Relaxed point defects in Lu2Ge2O7 (C2/m)

Each is one defect in a periodic cell, named by the atoms that it adds and removes. Nearby atoms may have rearranged, and its site needn't be the most stable one. Unless it was free, the lattice is the bulk crystal's, which may come from another functional.

Lu in place of one Ge atom (Ge11Lu13O42, charge +2, atomic moments summing to 0.9 μB), loosely relaxed in r2SCAN:
66
Lattice="2.1451 0 -9.6706 1.0725 -8.9902 -4.8353 -10.2933 -4.4951 -0.0253" pbc="T T T"
O -5.737 -11.812 -13.692
O -2.256 -10.47 -13.455
O 0.415 -8.99 -13.278
Ge -2.556 -9.036 -12.505
Ge -5.881 -9.081 -11.721
O -4.092 -8.831 -11.703
Ge 0.367 -8.984 -11.542
O -1.448 -9.043 -11.072
O 1.849 -4.688 -11.066
O -6.252 -7.561 -10.916
O -6.105 -10.551 -10.771
O 0.672 -7.472 -10.742
O -2.658 -5.928 -10.734
Lu -4.787 -6.382 -9.831
Lu 2.073 -2.89 -9.839
Lu -1.298 -1.719 -9.768
Lu -8.111 -10.839 -9.654
Lu -1.303 -7.148 -9.557
Lu -4.7 -11.599 -9.46
O -6.729 -6.356 -8.789
O 0.05 -3.073 -8.795
O -3.301 -7.476 -8.657
O -3.136 -10.467 -8.584
O 0.199 -5.987 -8.602
O -6.625 -11.956 -8.477
O -7.902 -9.007 -8.422
O -1.007 -8.985 -8.381
O -4.67 -4.516 -8.231
Lu -6.875 -4.568 -7.881
O -5.3 -9.219 -7.787
Ge -3.547 -8.963 -7.756
Ge -0.169 -4.473 -7.768
O 1.555 -8.973 -7.693
O -1.937 -4.737 -7.567
Ge -6.865 -8.904 -7.005
Ge -0.025 -8.975 -6.912
Ge -3.528 -4.51 -6.851
O 0.596 -4.312 -6.204
O -2.903 -8.949 -6.135
O -7.163 -10.309 -5.986
O -7.038 -7.464 -5.974
O -0.338 -7.523 -5.965
O -8.01 -4.542 -5.947
O -3.797 -3.07 -5.856
O -0.323 -1.48 -5.889
O -3.867 -5.918 -5.83
O -6.588 -4.458 -5.76
Lu 1.066 -6.106 -5.035
Lu -5.877 -11.685 -4.919
Lu -9.104 -7.168 -4.872
Lu -2.325 -7.243 -4.913
Lu -2.3 -1.867 -4.721
Lu -5.716 -6.302 -4.65
O -0.962 -5.885 -3.949
O -0.753 -3.012 -3.764
O -8.669 -8.992 -3.674
O -4.263 -7.586 -3.734
O -7.661 -6.042 -3.651
O -5.363 -4.472 -3.483
Ge -8.046 -4.508 -2.856
Ge -1.168 -4.5 -2.901
O -2.829 -4.099 -2.434
Ge -4.498 -4.443 -1.959
O -7.401 -4.525 -1.225
O -1.406 -1.404 -1.084
O -4.931 -3.028 -1.007

One Lu vacancy (Ge12Lu11O42, charge -3), loosely relaxed in r2SCAN:
65
Lattice="2.1451 0 -9.6706 1.0725 -8.9902 -4.8353 -10.2933 -4.4951 -0.0253" pbc="T T T"
O -2.202 -10.549 -13.412
O -5.567 -11.979 -13.334
O 0.205 -9.066 -13.239
Ge -2.522 -9.049 -12.56
O -4.228 -9.003 -12.135
Ge 0.991 -9.088 -11.666
Ge -5.946 -9.016 -11.7
O -1.667 -9.016 -11.019
O 1.744 -4.488 -10.942
O -2.611 -5.951 -10.77
O -6.162 -10.458 -10.687
O -6.134 -7.559 -10.693
O 0.786 -7.638 -10.672
Lu -1.321 -1.812 -9.773
Lu -4.75 -11.788 -9.712
Lu -1.232 -7.291 -9.714
Lu 2.146 -6.239 -9.676
Lu 2.137 -2.724 -9.689
Lu -4.714 -6.294 -9.619
O -6.749 -12.118 -8.701
O -3.437 -10.371 -8.712
O -3.137 -7.489 -8.686
O -6.724 -5.891 -8.724
O 0.116 -5.944 -8.682
O 0.1 -3.079 -8.707
O -7.765 -8.978 -8.478
O -0.929 -9.043 -8.391
O -4.155 -4.571 -8.373
Ge -3.688 -8.9 -7.756
O -5.354 -8.33 -7.652
Ge -7.012 -4.47 -7.703
Ge -0.035 -4.506 -7.651
O -8.655 -4.802 -7.149
Ge -6.963 -8.884 -6.903
O -1.651 -4.407 -6.916
Ge -0.084 -8.944 -6.835
Ge -3.411 -4.519 -6.792
O 1.07 -4.416 -6.315
O -6.597 -10.39 -6.164
O -2.951 -9.07 -6.175
O -6.137 -4.55 -6.16
O -0.49 -7.479 -6.023
O -3.743 -5.985 -5.876
O -3.814 -3.069 -5.855
O -0.42 -1.534 -5.867
O -7.151 -7.499 -5.829
Lu -9.198 -7.349 -4.861
Lu -2.285 -7.294 -4.882
Lu -5.901 -11.753 -4.788
Lu -5.733 -6.254 -4.838
Lu -2.387 -1.765 -4.83
O -4.364 -7.623 -3.866
O -0.955 -3.049 -3.875
O -7.719 -6.015 -3.802
O -9.059 -8.933 -3.451
O -1.546 -5.96 -3.5
O -5.331 -4.491 -3.523
Ge -8.069 -4.566 -2.862
Ge -1.258 -4.417 -2.812
O 0.497 -0.219 -2.56
O -2.87 -3.832 -2.174
Ge -4.528 -4.422 -1.955
O -7.294 -4.559 -1.286
O -5.01 -3.06 -0.965
O -1.438 -1.398 -1.01

One Lu vacancy (Ge12Lu11O42, charge -1), loosely relaxed in r2SCAN:
65
Lattice="2.1451 0 -9.6706 1.0725 -8.9902 -4.8353 -10.2933 -4.4951 -0.0253" pbc="T T T"
Lu -4.13 -11.594 -14.141
O -2.164 -10.61 -13.517
O -6.003 -12.039 -13.249
O 0.236 -8.938 -13.16
Ge -2.546 -9.134 -12.606
O -4.346 -9.48 -12.533
Ge -5.898 -9.086 -11.702
Ge 0.973 -9.108 -11.584
O -1.866 -9.023 -10.981
O 1.637 -4.575 -10.965
O -2.538 -5.943 -10.798
O -5.997 -7.618 -10.707
O -6.18 -10.457 -10.636
O 0.784 -7.62 -10.644
Lu -1.253 -7.278 -9.674
Lu 2.141 -2.811 -9.662
Lu -1.231 -1.769 -9.697
Lu -4.729 -11.802 -9.627
Lu -8.159 -10.752 -9.596
Lu -4.703 -6.157 -9.635
O -6.781 -5.952 -8.699
O -6.679 -12.073 -8.648
O -3.53 -10.261 -8.647
O -3.166 -7.363 -8.648
O 0.132 -5.956 -8.576
O 0.216 -3.016 -8.464
O -7.853 -9 -8.267
O -4.505 -4.45 -8.286
O -1.057 -8.978 -8.246
Ge -3.597 -8.78 -7.669
O -1.99 -4.399 -7.652
Ge -7.135 -4.586 -7.614
Ge -0.25 -4.514 -7.639
O 1.52 -9.006 -7.543
O -5.278 -8.175 -7.443
Ge -6.794 -8.887 -6.852
O -8.684 -5.072 -6.844
Ge -3.542 -4.493 -6.811
Ge -0.075 -8.896 -6.749
O -6.565 -10.431 -6.147
O -2.914 -8.962 -6.057
O -6.176 -4.554 -6.118
O -0.487 -7.453 -5.896
O -3.756 -5.972 -5.885
O 0.188 -4.546 -5.814
O -3.782 -3.061 -5.796
O -0.593 -1.522 -5.794
O -7.368 -7.629 -5.734
O -0.968 -4.984 -4.969
Lu -5.79 -6.293 -4.865
Lu -2.277 -7.146 -4.796
Lu 1.043 -2.559 -4.732
Lu -2.487 -1.703 -4.689
O -4.442 -7.642 -3.827
O -7.705 -5.947 -3.664
O -5.184 -4.575 -3.574
O -0.96 -2.735 -3.509
O -9.19 -8.876 -3.387
O -2.437 -5.397 -3.063
Ge -0.819 -4.43 -3.062
Ge -8.076 -4.453 -2.756
Ge -4.016 -4.759 -2.262
O -3.666 -3.244 -1.502
O -7.358 -4.354 -1.159
O -1.324 -1.329 -0.863

One Lu vacancy (Ge12Lu11O42, charge +1), loosely relaxed in r2SCAN:
65
Lattice="2.1451 0 -9.6706 1.0725 -8.9902 -4.8353 -10.2933 -4.4951 -0.0253" pbc="T T T"
O -2.117 -10.519 -13.423
O 0.36 -9.057 -13.301
Ge -2.4 -9.005 -12.576
O -4.165 -8.774 -12.468
Ge -5.739 -8.989 -11.708
Ge 0.893 -9.025 -11.645
O 1.967 -4.551 -11.15
O -1.759 -8.989 -10.951
O -6.006 -10.492 -10.865
O -6.103 -7.496 -10.864
O 0.606 -7.577 -10.681
O -2.736 -5.888 -10.642
Lu 2.118 -2.819 -9.852
Lu 2.155 -6.29 -9.805
Lu -1.229 -1.768 -9.796
Lu -4.747 -11.854 -9.717
Lu -4.78 -6.146 -9.701
Lu -1.352 -7.279 -9.597
O 0.177 -3.075 -8.753
O -6.754 -12.077 -8.703
O -3.517 -10.443 -8.661
O -6.848 -5.956 -8.738
O 0.19 -5.934 -8.707
O -3.614 -7.609 -8.631
O -7.641 -9.034 -8.538
O -1.043 -9.017 -8.382
O -4.272 -4.391 -8.416
Ge -0.053 -4.489 -7.718
Ge -3.889 -9.05 -7.623
Ge -7.223 -5.47 -7.116
O -1.679 -4.552 -7.042
Ge -0.023 -9.004 -6.935
O -5.519 -9.25 -6.826
Ge -7.312 -8.835 -6.825
O -8.67 -4.568 -6.764
Ge -3.455 -4.522 -6.838
O 1.105 -4.167 -6.379
O -2.854 -9.057 -6.208
O -7.196 -7.098 -6.197
O -6.028 -4.663 -6.15
O -0.232 -7.526 -6.076
O -3.727 -6.021 -5.951
O -3.817 -3.085 -5.874
O -0.549 -1.525 -5.93
O -7.233 -9.985 -5.284
Lu -2.121 -7.29 -5.028
Lu -5.704 -11.654 -4.88
Lu 0.919 -2.557 -4.774
Lu -2.489 -1.742 -4.8
Lu -5.564 -6.331 -4.679
O -8.434 -10.211 -4.456
O -4.098 -7.579 -3.812
O -7.637 -6.019 -3.841
O -0.976 -3.066 -3.841
O -8.761 -9.021 -3.702
O -1.383 -5.962 -3.638
O -5.234 -4.543 -3.509
Ge -8.117 -4.567 -2.942
O 0.449 -0.464 -2.922
Ge -1.33 -4.475 -2.826
Ge -4.517 -4.44 -1.915
O -2.809 -4.002 -1.941
O -7.487 -4.375 -1.304
O -5.004 -2.957 -1.093
O -1.393 -1.458 -1.12

One Lu vacancy (Ge12Lu11O42, charge +3), loosely relaxed in r2SCAN:
65
Lattice="2.1451 0 -9.6706 1.0725 -8.9902 -4.8353 -10.2933 -4.4951 -0.0253" pbc="T T T"
O -2.106 -10.522 -13.435
O 0.297 -9.023 -13.229
O -4.379 -8.999 -12.763
Ge -2.526 -9.037 -12.596
Ge -5.94 -9.037 -11.779
O -7.596 -13.343 -11.676
Ge 0.919 -8.978 -11.601
O 1.79 -4.562 -10.965
O -6.11 -10.526 -10.873
O -2.019 -8.982 -10.928
O -6.034 -7.597 -10.765
O -2.796 -5.985 -10.706
O 0.545 -7.561 -10.638
Lu 2.158 -2.794 -9.82
Lu -4.79 -11.829 -9.721
Lu 2.118 -6.336 -9.728
Lu -4.754 -6.231 -9.66
Lu -4.396 -2.912 -9.69
Lu -1.178 -1.768 -9.659
Lu -1.389 -7.252 -9.609
O -6.837 -5.908 -8.738
O -6.761 -12.102 -8.643
O -3.636 -10.395 -8.583
O 0.15 -5.972 -8.574
O 0.257 -3.086 -8.641
O -7.584 -9.041 -8.548
O -3.447 -7.538 -8.543
O -1.052 -9.02 -8.359
O -4.105 -4.526 -8.359
Ge -3.855 -8.96 -7.577
Ge -0.021 -4.507 -7.604
Ge -7.272 -5.34 -7.154
Ge -0.018 -9.052 -6.929
Ge -7.316 -8.646 -6.885
O -5.47 -8.552 -6.784
O -1.59 -4.383 -6.823
Ge -3.372 -4.5 -6.747
O 1.199 -4.304 -6.273
O -7.435 -6.939 -6.207
O -6.022 -4.635 -6.18
O -2.865 -9.093 -6.125
O -0.322 -7.515 -6.127
O -3.868 -3.037 -5.889
O -0.552 -1.456 -5.865
O -6.893 -10.272 -5.777
O -3.656 -5.965 -5.821
Lu -2.199 -7.326 -4.955
Lu -5.617 -6.324 -4.767
Lu -2.557 -1.724 -4.813
Lu 0.898 -2.574 -4.691
O -7.338 -10.39 -4.552
O -4.209 -7.59 -3.787
O -7.632 -6.057 -3.794
O -1.141 -3.049 -3.844
O -0.998 -6.144 -3.696
O -5.276 -4.549 -3.543
O -9.286 -8.821 -3.402
Ge -0.972 -4.56 -2.958
Ge -8.079 -4.603 -2.893
O 0.472 -0.503 -2.844
O -2.675 -4.823 -2.253
Ge -4.409 -4.616 -2.019
O -7.422 -4.455 -1.268
O -4.678 -3.143 -1.063
O -1.413 -1.452 -1.057

One Lu vacancy (Ge12Lu11O42, charge -2, atomic moments summing to 0.9 μB), loosely relaxed in r2SCAN:
65
Lattice="2.1451 0 -9.6706 1.0725 -8.9902 -4.8353 -10.2933 -4.4951 -0.0253" pbc="T T T"
O -2.172 -10.564 -13.41
O -5.597 -11.981 -13.319
O 0.193 -9.059 -13.241
Ge -2.509 -9.063 -12.572
O -4.244 -9.099 -12.24
Ge 0.993 -9.09 -11.678
Ge -5.917 -9.03 -11.69
O -1.685 -9.016 -11.016
O 1.8 -4.473 -10.974
O -2.611 -5.94 -10.765
O -6.165 -10.453 -10.674
O -6.115 -7.563 -10.712
O 0.807 -7.643 -10.676
Lu -1.322 -1.811 -9.788
Lu -4.738 -11.796 -9.72
Lu -8.143 -10.746 -9.694
Lu -1.227 -7.294 -9.727
Lu 2.145 -2.699 -9.685
Lu -4.696 -6.278 -9.623
O -6.737 -12.106 -8.7
O -3.418 -10.379 -8.724
O -3.125 -7.479 -8.695
O -6.703 -5.901 -8.725
O 0.129 -5.947 -8.693
O 0.101 -3.084 -8.701
O -7.812 -8.959 -8.419
O -0.934 -9.041 -8.383
O -4.141 -4.563 -8.375
Ge -3.639 -8.903 -7.774
O -5.323 -8.36 -7.688
Ge -7.022 -4.486 -7.7
Ge -0.071 -4.518 -7.671
O -8.662 -4.873 -7.172
Ge -6.875 -8.892 -6.906
O -1.649 -4.458 -6.88
Ge -0.079 -8.926 -6.832
Ge -3.417 -4.531 -6.787
O 1.032 -4.418 -6.299
O -2.936 -9.064 -6.18
O -6.149 -4.559 -6.157
O -6.629 -10.403 -6.148
O -0.484 -7.453 -6.021
O -3.765 -5.998 -5.881
O -3.801 -3.078 -5.852
O -0.43 -1.533 -5.871
O -7.172 -7.514 -5.845
Lu -9.204 -7.28 -4.871
Lu -2.296 -7.289 -4.885
Lu -5.91 -11.746 -4.754
Lu -5.74 -6.254 -4.833
Lu -2.387 -1.763 -4.83
O -4.374 -7.628 -3.867
O -0.938 -3.058 -3.852
O -7.73 -6.005 -3.801
O -9.047 -8.92 -3.467
O -1.595 -5.945 -3.474
O -5.32 -4.496 -3.528
Ge -8.068 -4.548 -2.857
Ge -1.326 -4.405 -2.781
O 0.497 -0.19 -2.571
O -2.888 -3.8 -2.101
Ge -4.561 -4.405 -1.941
O -7.284 -4.55 -1.287
O -5.044 -3.026 -0.981
O -1.419 -1.378 -0.994

One Lu vacancy (Ge12Lu11O42, atomic moments summing to 0.9 μB), loosely relaxed in r2SCAN:
65
Lattice="2.1451 0 -9.6706 1.0725 -8.9902 -4.8353 -10.2933 -4.4951 -0.0253" pbc="T T T"
Lu -3.589 -11.752 -14.251
O -1.934 -10.717 -13.322
O 0.23 -9.099 -13.245
Ge -2.431 -9.221 -12.538
O -4.139 -9.743 -12.329
O -7.604 -13.432 -11.916
Ge -5.765 -9.158 -11.784
Ge 0.92 -9.079 -11.639
O 1.802 -4.584 -11.098
O -1.737 -8.999 -10.946
O -6.176 -10.577 -10.81
O -5.893 -7.687 -10.775
O 0.665 -7.634 -10.658
O -2.677 -5.845 -10.667
Lu -8.088 -7.321 -9.951
Lu 2.157 -6.323 -9.776
Lu -1.22 -1.861 -9.848
Lu -4.74 -11.795 -9.736
Lu -4.701 -6.224 -9.659
Lu -1.301 -7.262 -9.635
O -3.55 -10.344 -8.675
O -6.781 -5.986 -8.748
O 0.183 -5.95 -8.665
O 0.259 -3.068 -8.73
O -6.719 -12.083 -8.639
O -7.637 -9.024 -8.604
O -3.318 -7.516 -8.629
O -0.96 -8.994 -8.346
O -4.155 -4.523 -8.305
Ge 0.02 -4.484 -7.698
Ge -3.8 -8.918 -7.648
Ge -7.246 -5.413 -7.169
O -5.439 -8.466 -7.069
Ge -7.25 -8.682 -6.94
O -1.56 -4.458 -6.907
Ge -0.019 -8.939 -6.845
Ge -3.329 -4.544 -6.737
O 1.219 -4.267 -6.376
O -2.867 -9.085 -6.173
O -7.359 -6.978 -6.181
O -6.067 -4.602 -6.181
O -0.338 -7.495 -5.951
O -3.696 -6.038 -5.888
O -3.759 -3.12 -5.781
O -0.437 -1.537 -5.841
O -6.843 -10.113 -5.745
O -7.857 -10.795 -5.133
Lu -2.208 -7.352 -4.902
Lu -2.43 -1.723 -4.764
Lu -5.588 -6.27 -4.731
Lu 1.002 -2.74 -4.653
O -4.441 -7.792 -3.857
O -7.623 -6.012 -3.76
O -1.011 -3.093 -3.805
O -8.724 -8.937 -3.622
O -5.251 -4.504 -3.524
O -1.96 -5.898 -3.441
Ge -8.058 -4.553 -2.841
Ge -1.497 -4.416 -2.743
O 0.503 -0.381 -2.706
Ge -4.611 -4.344 -1.9
O -2.935 -3.713 -1.89
O -7.396 -4.44 -1.206
O -5.17 -2.89 -1.077
O -1.356 -1.418 -1.056

One Lu vacancy (Ge12Lu11O42, charge +2, atomic moments summing to 0.8 μB), loosely relaxed in r2SCAN:
65
Lattice="2.1451 0 -9.6706 1.0725 -8.9902 -4.8353 -10.2933 -4.4951 -0.0253" pbc="T T T"
O -2.102 -10.513 -13.419
O 0.361 -9.035 -13.317
Ge -2.416 -9.014 -12.561
O -4.172 -8.791 -12.46
Ge -5.746 -9 -11.706
Ge 0.903 -9.007 -11.655
O 1.93 -4.573 -11.141
O -6.02 -10.504 -10.867
O -1.758 -8.995 -10.945
O -6.115 -7.51 -10.858
O 0.594 -7.559 -10.695
O -2.73 -5.858 -10.653
Lu 2.165 -6.317 -9.806
Lu 2.13 -2.861 -9.831
Lu -1.247 -1.769 -9.791
Lu -4.73 -11.845 -9.727
Lu -4.778 -6.148 -9.699
Lu -1.375 -7.26 -9.637
O 0.134 -3.151 -8.789
O -6.726 -12.075 -8.705
O -3.507 -10.428 -8.663
O -6.842 -5.973 -8.739
O -3.57 -7.595 -8.648
O 0.202 -6.056 -8.559
O -7.656 -9.059 -8.531
O -1.046 -8.993 -8.38
O -4.27 -4.402 -8.405
Ge -0.068 -4.522 -7.698
Ge -3.873 -9.027 -7.632
Ge -7.231 -5.452 -7.128
Ge 0.016 -9.087 -7.009
O -1.68 -4.664 -6.996
O -5.498 -9.129 -6.827
Ge -7.31 -8.821 -6.823
O -8.668 -4.52 -6.811
Ge -3.461 -4.543 -6.83
O 1.105 -4.196 -6.377
O -2.806 -9.044 -6.227
O -7.257 -7.073 -6.198
O -0.147 -7.52 -6.099
O -6.041 -4.662 -6.144
O -3.781 -6.04 -5.952
O -3.797 -3.1 -5.873
O -0.535 -1.51 -5.938
O -7.198 -9.954 -5.275
Lu -2.261 -7.275 -4.978
Lu -5.708 -11.666 -4.849
Lu 0.933 -2.572 -4.792
Lu -2.489 -1.758 -4.812
Lu -5.609 -6.333 -4.675
O -8.383 -10.211 -4.457
O -4.125 -7.574 -3.791
O -7.65 -6.037 -3.82
O -0.951 -3.035 -3.817
O -8.754 -9.044 -3.709
O -1.385 -5.942 -3.692
O -5.271 -4.542 -3.511
O 0.484 -0.414 -2.959
Ge -8.069 -4.559 -2.941
Ge -1.331 -4.468 -2.843
O -2.823 -3.95 -2.001
Ge -4.528 -4.409 -1.932
O -7.491 -4.371 -1.289
O -5.022 -2.936 -1.096
O -1.346 -1.383 -1.035

One Ge vacancy (Ge11Lu12O42, charge -2), loosely relaxed in r2SCAN:
65
Lattice="2.1451 0 -9.6706 1.0725 -8.9902 -4.8353 -10.2933 -4.4951 -0.0253" pbc="T T T"
O -2.313 -10.398 -13.502
O 0.17 -8.993 -13.149
Ge -2.515 -8.923 -12.553
O -4.21 -8.644 -12.152
O 2.643 -8.02 -12.152
Ge 1.129 -8.75 -11.662
Ge -5.874 -8.906 -11.632
O -1.729 -8.957 -10.976
O 1.8 -4.404 -10.986
O -6.077 -10.383 -10.698
O -2.69 -5.965 -10.692
O -6.186 -7.479 -10.641
O 0.527 -7.438 -10.599
Lu -4.706 -11.816 -9.764
Lu 2.111 -6.193 -9.742
Lu -4.718 -6.146 -9.703
Lu -1.384 -7.274 -9.568
Lu -8.144 -7.163 -9.617
Lu -1.316 -1.739 -9.616
O -6.729 -3.933 -9.318
O -6.79 -5.383 -9.122
O -6.822 -12.081 -8.752
O -3.292 -10.506 -8.647
O -3.595 -7.678 -8.606
O 0.006 -5.895 -8.586
O 0.136 -3.033 -8.616
O -4.059 -4.454 -8.517
O -7.675 -9.021 -8.401
O -0.902 -8.993 -8.317
Ge -3.802 -9.158 -7.621
Ge -0.241 -4.447 -7.587
O -5.409 -9.592 -6.957
O -1.836 -4.184 -6.895
Ge -0.021 -9.054 -6.795
Ge -3.757 -4.407 -6.77
Ge -7.223 -9.194 -6.684
O -5.649 -4.495 -6.256
O -2.798 -9.031 -6.161
O 0.922 -4.467 -6.248
O -3.635 -6.014 -5.983
O -7.138 -7.6 -5.918
O -3.791 -2.815 -5.95
O -0.103 -1.266 -5.861
O -0.252 -7.61 -5.798
O -7.452 -10.598 -5.6
Lu -5.76 -11.796 -4.98
Lu -5.71 -6.21 -4.996
Lu -9.175 -7.304 -4.873
Lu -2.338 -7.282 -4.898
Lu -2.308 -1.7 -4.904
Lu -9.252 -11.274 -4.25
O -7.699 -5.978 -3.96
O -4.293 -7.493 -3.857
O -0.9 -3.025 -3.872
O -1.032 -5.932 -3.798
O -5.292 -4.524 -3.593
O -8.889 -9.085 -3.486
Ge -8.067 -4.568 -2.973
Ge -1.204 -4.446 -2.867
O -9.737 -4.897 -2.519
O -2.855 -4.34 -2.289
Ge -4.585 -4.501 -1.991
O -7.04 -4.52 -1.546
O -4.837 -3.03 -1.043
O -1.474 -1.487 -0.989

One Ge vacancy (Ge11Lu12O42), loosely relaxed in r2SCAN:
65
Lattice="2.1451 0 -9.6706 1.0725 -8.9902 -4.8353 -10.2933 -4.4951 -0.0253" pbc="T T T"
O -5.719 -12.322 -13.82
O -2.285 -10.384 -13.509
O 0.404 -8.993 -13.225
Ge -2.566 -8.963 -12.518
Ge -5.862 -8.969 -11.572
O -4.073 -8.879 -11.626
Ge 0.408 -8.997 -11.496
O -1.432 -9.028 -11.084
O 1.647 -4.501 -10.929
O -6.229 -10.454 -10.71
O 0.714 -7.495 -10.663
O -2.627 -5.959 -10.736
O -6.239 -7.52 -10.647
Lu -4.732 -11.761 -9.753
Lu -4.705 -6.231 -9.681
Lu -1.308 -1.724 -9.676
Lu -1.312 -7.215 -9.564
Lu 2.107 -6.199 -9.587
Lu 2.047 -2.747 -9.627
O -6.834 -5.693 -8.968
O -6.765 -12.04 -8.684
O -3.265 -7.566 -8.678
O -3.277 -10.497 -8.596
O 0.015 -5.884 -8.567
O 0.039 -3.039 -8.585
O -4.123 -4.541 -8.462
O -7.813 -8.974 -8.35
O -0.894 -9.028 -8.375
O -7.331 -4.503 -8.32
Ge -3.573 -9.009 -7.703
Ge -0.317 -4.448 -7.557
O -5.299 -8.857 -7.444
Ge -6.942 -9.001 -6.821
Ge -0.03 -9.033 -6.832
O -1.901 -4.326 -6.835
Ge -3.803 -4.442 -6.72
O -5.671 -4.47 -6.185
O -2.78 -8.98 -6.133
O 0.751 -4.512 -6.138
O -3.802 -2.81 -5.961
O -7.186 -7.534 -5.888
O -0.322 -7.549 -5.916
O -3.697 -6.031 -5.892
O -7.151 -10.458 -5.843
O -0.276 -1.467 -5.809
Lu -9.21 -10.748 -4.87
Lu -2.308 -7.235 -4.868
Lu -5.738 -6.178 -4.942
Lu -5.752 -11.849 -4.848
Lu -9.144 -7.283 -4.822
Lu -2.351 -1.895 -4.719
O -7.728 -5.976 -3.867
O -4.334 -7.522 -3.774
O -0.861 -5.993 -3.756
O -0.803 -3.069 -3.761
O -8.653 -9.032 -3.531
O -5.524 -4.475 -3.506
Ge -8.003 -4.529 -2.908
Ge -1.218 -4.521 -2.853
O -2.973 -4.353 -2.78
O -9.719 -4.651 -2.496
Ge -4.586 -4.492 -2.03
O -7.149 -4.537 -1.374
O -1.494 -1.492 -1.062
O -4.815 -3.054 -1.027

One Ge vacancy (Ge11Lu12O42, charge +2), loosely relaxed in r2SCAN:
65
Lattice="2.1451 0 -9.6706 1.0725 -8.9902 -4.8353 -10.2933 -4.4951 -0.0253" pbc="T T T"
O -2.11 -10.38 -13.534
O 0.399 -8.868 -13.275
Ge -2.553 -8.953 -12.602
O -4.076 -9.047 -11.756
Ge -5.851 -8.941 -11.652
Ge 0.4 -8.959 -11.546
O -1.454 -8.98 -11.142
O 1.625 -4.479 -10.961
O -2.661 -5.95 -10.769
O -6.232 -10.391 -10.731
O -6.171 -7.468 -10.727
O 0.686 -7.488 -10.663
Lu -4.759 -11.603 -9.678
Lu -4.709 -6.125 -9.721
Lu 2.12 -2.788 -9.665
Lu -1.154 -1.637 -9.716
Lu -1.356 -7.227 -9.578
Lu 2.104 -6.201 -9.644
O -6.746 -11.964 -8.678
O -3.224 -10.409 -8.665
O -6.733 -5.915 -8.713
O 0.021 -5.871 -8.654
O -3.416 -7.558 -8.644
O 0.13 -3.003 -8.597
O -4.169 -4.323 -8.523
O -0.79 -9.024 -8.435
O -7.683 -9.011 -8.344
O -7.608 -4.932 -8.039
Ge -3.621 -9.019 -7.657
Ge -0.214 -4.446 -7.644
O -6.858 -3.898 -7.5
O -8.608 -13.129 -6.991
O -5.214 -9.533 -7.016
Ge -3.571 -4.384 -6.868
Ge -6.94 -9.119 -6.753
Ge -0.054 -8.92 -6.837
O -1.785 -4.396 -6.845
O -6.251 -4.33 -6.253
O -2.695 -8.9 -6.171
O 0.797 -4.548 -6.188
O -0.469 -7.429 -5.977
O -3.913 -5.901 -6.013
O -7.149 -7.61 -5.869
O -3.884 -2.933 -5.923
O -0.314 -1.472 -5.904
O -7.219 -10.539 -5.688
Lu -5.438 -11.667 -5.152
Lu -5.851 -6.15 -4.958
Lu -9.185 -7.28 -4.88
Lu -2.401 -7.097 -4.896
Lu 1.021 -6.257 -4.934
Lu -2.351 -1.851 -4.803
O -4.448 -7.498 -3.882
O -7.894 -5.88 -3.872
O -0.807 -6.011 -3.796
O -0.855 -3.056 -3.804
O -8.731 -9.023 -3.573
O -5.507 -4.444 -3.608
O -2.949 -4.705 -2.978
Ge -1.186 -4.542 -2.908
Ge -8.087 -4.426 -2.89
Ge -4.507 -4.555 -2.153
O -7.12 -4.45 -1.414
O -4.547 -3.068 -1.174
O -1.35 -1.412 -1.064

One Ge vacancy (Ge11Lu12O42, charge +4), loosely relaxed in r2SCAN:
65
Lattice="2.1451 0 -9.6706 1.0725 -8.9902 -4.8353 -10.2933 -4.4951 -0.0253" pbc="T T T"
O -5.608 -12.328 -13.451
O -2.317 -10.396 -13.473
O 0.363 -8.952 -13.238
Ge -2.62 -8.954 -12.511
Ge -5.9 -8.887 -11.562
O -4.118 -8.713 -11.612
Ge 0.354 -9.006 -11.505
O -1.491 -9.061 -11.089
O 1.551 -4.443 -10.894
O -2.588 -5.917 -10.827
O -6.277 -10.376 -10.703
O 0.645 -7.504 -10.659
O -6.286 -7.452 -10.586
Lu -4.623 -6.241 -9.818
Lu -4.813 -11.587 -9.667
Lu -1.321 -1.704 -9.664
Lu -1.356 -7.252 -9.578
Lu 2.032 -6.196 -9.632
Lu 2.021 -2.717 -9.603
O -6.825 -12.052 -8.742
O -3.253 -10.462 -8.682
O -3.36 -7.553 -8.641
O -0.041 -5.906 -8.559
O -6.67 -5.716 -8.596
O 0.051 -3.019 -8.568
O -4.076 -4.544 -8.486
O -0.924 -9.076 -8.38
O -7.9 -8.991 -8.288
O -6.974 -4.531 -7.821
Ge -3.639 -9.035 -7.716
Ge -0.22 -4.45 -7.577
O -5.358 -9.428 -7.494
Ge -6.962 -9.132 -6.786
Ge -0.091 -9.018 -6.818
Ge -3.525 -4.458 -6.815
O -1.767 -4.189 -6.729
O -6.206 -4.497 -6.605
O -2.839 -8.96 -6.151
O 0.785 -4.567 -6.113
O -7.119 -7.628 -5.888
O -0.371 -7.527 -5.898
O -3.834 -5.937 -5.913
O -4.016 -3.005 -5.938
O -0.307 -1.484 -5.838
O -7.253 -10.545 -5.747
Lu -5.698 -11.813 -4.903
Lu -9.154 -7.277 -4.852
Lu -2.364 -7.21 -4.857
Lu -5.777 -6.253 -4.917
Lu -2.378 -1.978 -4.771
Lu 1.039 -6.292 -4.747
O -7.742 -5.968 -3.878
O -4.403 -7.532 -3.821
O -0.763 -3.024 -3.763
O -0.914 -5.967 -3.735
O -5.522 -4.441 -3.635
O -8.726 -8.999 -3.503
Ge -8.094 -4.516 -2.939
Ge -1.223 -4.466 -2.862
O -2.983 -4.179 -2.949
O -9.749 -4.647 -2.381
Ge -4.545 -4.446 -2.136
O -7.174 -4.504 -1.428
O -4.823 -3.036 -1.097
O -1.509 -1.45 -0.998
